Relaxed structures: Fm-3m Ir(110) on R-3m B6P(01-12)

6 cells of Ir(110) on 2 of B6P(01-12), with [1-10] along [01-1-1]; the film is strained by +3.9% and −3.4% in the plane and −0.4% along its normal. The learned potential PET-MAD placed the film on the substrate, for up to three pairs of terminations. DFT then relaxed up to 6 Å on each side of the interface, with the rest of the substrate held and the rest of the film rigid, and the same atoms of each slab alone.

The interface (B120Ir54P20), relaxed in r2SCAN+rVV10:
194
Lattice="5.2341 0 0 0 11.9446 0 0 0 44.8" pbc="T T F"
B 3.919 2.99 7.252
B 3.919 8.962 7.252
B 0.073 2.178 7.365
B 0.073 3.8 7.369
B 0.073 8.15 7.365
B 0.073 9.772 7.369
P 2.77 0.001 7.614
P 2.77 5.973 7.614
B 3.846 1.516 8.123
B 3.847 4.459 8.127
B 3.846 7.489 8.123
B 3.847 10.431 8.127
B 1.209 2.989 8.453
B 1.209 8.961 8.453
B 2.893 2.987 8.621
B 2.893 8.96 8.621
B 0.225 1.544 8.939
B 0.223 4.431 8.943
B 0.225 7.517 8.939
B 0.223 10.403 8.943
P 1.273 0.001 9.262
P 1.273 5.973 9.262
B 3.979 2.048 9.829
B 3.976 3.923 9.832
B 3.979 8.02 9.829
B 3.976 9.895 9.832
B 0.233 2.986 9.955
B 0.233 8.958 9.955
B 2.067 0.001 10.988
B 2.067 5.973 10.988
B 3.546 0.944 11.09
B 3.545 5.028 11.091
B 3.546 6.916 11.09
B 3.545 11 11.091
P 1.085 2.984 11.672
P 1.085 8.957 11.672
B 2.08 1.395 12.024
B 2.08 4.577 12.024
B 2.08 7.367 12.024
B 2.08 10.55 12.024
B 4.621 0 12.308
B 4.621 5.972 12.308
B 1.106 0 12.508
B 1.106 5.972 12.508
B 3.647 1.395 12.792
B 3.647 4.577 12.792
B 3.647 7.367 12.792
B 3.647 10.55 12.792
P 4.639 2.986 13.145
P 4.639 8.958 13.145
B 2.176 0.938 13.729
B 2.176 5.035 13.729
B 2.176 6.91 13.729
B 2.176 11.007 13.729
B 3.671 0 13.841
B 3.671 5.972 13.841
B 0.229 2.986 14.866
B 0.229 8.958 14.866
B 1.724 2.049 14.977
B 1.724 3.924 14.977
B 1.724 8.021 14.977
B 1.724 9.896 14.977
P 4.496 0 15.562
P 4.496 5.972 15.562
B 0.253 1.591 15.915
B 0.253 4.381 15.915
B 0.253 7.564 15.915
B 0.253 10.353 15.915
B 2.794 2.986 16.199
B 2.794 8.958 16.199
B 4.513 2.986 16.399
B 4.513 8.958 16.399
B 1.82 1.591 16.683
B 1.82 4.381 16.683
B 1.82 7.564 16.683
B 1.82 10.353 16.683
P 2.812 0 17.036
P 2.812 5.972 17.036
B 0.349 2.049 17.621
B 0.349 3.924 17.621
B 0.349 8.021 17.621
B 0.349 9.896 17.621
B 1.845 2.986 17.732
B 1.845 8.958 17.732
B 3.636 0 18.757
B 3.636 5.972 18.757
B 5.131 0.938 18.869
B 5.131 5.035 18.869
B 5.131 6.91 18.869
B 5.131 11.007 18.869
P 2.669 2.986 19.453
P 2.669 8.958 19.453
B 3.66 1.395 19.806
B 3.66 4.577 19.806
B 3.66 7.367 19.806
B 3.66 10.55 19.806
B 0.967 0 20.09
B 0.967 5.972 20.09
B 2.686 0 20.29
B 2.686 5.972 20.29
B 5.227 1.395 20.575
B 5.227 4.577 20.575
B 5.227 7.367 20.575
B 5.227 10.55 20.575
P 1.001 2.986 20.927
P 0.98 8.958 20.914
B 3.759 0.924 21.511
B 3.759 5.048 21.511
B 3.759 6.914 21.528
B 3.759 11.003 21.528
B 0.026 0.006 21.619
B 0.026 5.967 21.619
B 1.881 2.986 22.623
B 1.771 8.958 22.631
B 3.336 2.022 22.779
B 3.337 3.95 22.779
B 3.263 8.019 22.789
B 3.263 9.898 22.789
P 0.851 0.01 23.329
P 0.85 5.962 23.329
B 1.777 7.559 23.667
B 1.777 10.357 23.667
B 1.903 1.555 23.756
B 4.438 2.986 23.781
B 1.904 4.418 23.756
B 4.257 8.958 24.034
B 0.919 2.986 24.052
B 0.744 8.959 24.101
B 3.329 7.521 24.514
B 3.329 10.396 24.514
B 3.507 1.587 24.586
B 3.507 4.385 24.586
P 4.497 6.046 24.958
P 4.497 11.871 24.958
B 1.772 2.116 25.373
B 4.415 2.986 25.392
B 1.772 3.857 25.373
B 1.683 8.043 25.362
B 1.683 9.874 25.362
B 3.251 8.959 25.635
Ir 0.457 6.907 26.802
Ir 0.457 11.01 26.802
Ir 0.499 2.986 26.928
Ir 3.07 2.986 26.873
Ir 3.074 7.099 26.853
Ir 3.075 10.817 26.853
Ir 1.748 0.961 28.164
Ir 4.365 0.975 28.213
Ir 1.747 5.011 28.164
Ir 4.365 4.997 28.213
Ir 1.739 8.958 28.25
Ir 4.385 8.958 28.198
Ir 3.037 2.986 29.52
Ir 0.447 6.954 29.509
Ir 3.067 6.977 29.517
Ir 3.067 10.94 29.517
Ir 0.447 10.963 29.509
Ir 0.42 2.986 29.553
Ir 1.752 0.998 30.871
Ir 4.365 0.993 30.877
Ir 1.752 4.974 30.871
Ir 4.365 4.979 30.877
Ir 1.745 8.959 30.884
Ir 4.368 8.958 30.878
Ir 0.44 2.986 32.235
Ir 3.057 2.986 32.235
Ir 0.44 6.968 32.235
Ir 3.057 6.968 32.235
Ir 0.44 10.949 32.235
Ir 3.057 10.949 32.235
Ir 1.749 0.995 33.552
Ir 4.366 0.995 33.552
Ir 1.749 4.976 33.552
Ir 4.366 4.976 33.552
Ir 1.749 8.958 33.552
Ir 4.366 8.958 33.552
Ir 0.441 2.987 34.919
Ir 3.058 2.987 34.919
Ir 0.441 6.968 34.919
Ir 3.058 6.968 34.919
Ir 0.441 10.95 34.919
Ir 3.058 10.95 34.919
Ir 1.753 0.995 36.319
Ir 4.37 0.995 36.319
Ir 1.753 4.976 36.319
Ir 4.37 4.976 36.319
Ir 1.753 8.958 36.319
Ir 4.37 8.958 36.319
Ir 0.446 2.984 37.497
Ir 3.063 2.984 37.497
Ir 0.446 6.966 37.497
Ir 3.063 6.966 37.497
Ir 0.446 10.947 37.497
Ir 3.063 10.947 37.497

The strained slab of Fm-3m Ir(110) alone (Ir54), relaxed in r2SCAN+rVV10:
54
Lattice="5.2341 0 0 0 11.9446 0 0 0 24" pbc="T T F"
Ir 0.316 2.984 6.751
Ir 2.933 2.984 6.751
Ir 0.316 6.965 6.751
Ir 2.933 6.965 6.751
Ir 0.316 10.947 6.751
Ir 2.933 10.947 6.751
Ir 1.625 0.992 7.913
Ir 4.242 0.993 7.913
Ir 1.625 4.975 7.913
Ir 4.242 4.974 7.913
Ir 1.625 8.955 7.913
Ir 4.242 8.956 7.913
Ir 0.316 2.984 9.33
Ir 2.933 2.984 9.33
Ir 0.316 6.965 9.33
Ir 2.933 6.966 9.33
Ir 0.316 10.947 9.33
Ir 2.933 10.947 9.33
Ir 1.624 0.993 10.662
Ir 4.241 0.993 10.662
Ir 1.624 4.975 10.662
Ir 4.241 4.975 10.662
Ir 1.624 8.956 10.662
Ir 4.241 8.956 10.662
Ir 0.315 2.984 12.006
Ir 2.932 2.984 12.006
Ir 0.315 6.965 12.006
Ir 2.932 6.965 12.006
Ir 0.315 10.947 12.006
Ir 2.932 10.947 12.006
Ir 1.625 0.993 13.323
Ir 4.242 0.993 13.323
Ir 1.625 4.974 13.323
Ir 4.242 4.974 13.323
Ir 1.625 8.956 13.323
Ir 4.242 8.956 13.323
Ir 0.316 2.985 14.691
Ir 2.933 2.985 14.691
Ir 0.316 6.966 14.691
Ir 2.933 6.966 14.691
Ir 0.316 10.948 14.691
Ir 2.933 10.948 14.691
Ir 1.628 0.993 16.09
Ir 4.245 0.993 16.09
Ir 1.628 4.974 16.09
Ir 4.245 4.974 16.09
Ir 1.628 8.956 16.09
Ir 4.245 8.956 16.09
Ir 0.321 2.982 17.268
Ir 2.938 2.982 17.268
Ir 0.321 6.964 17.268
Ir 2.938 6.964 17.268
Ir 0.321 10.945 17.268
Ir 2.938 10.945 17.268
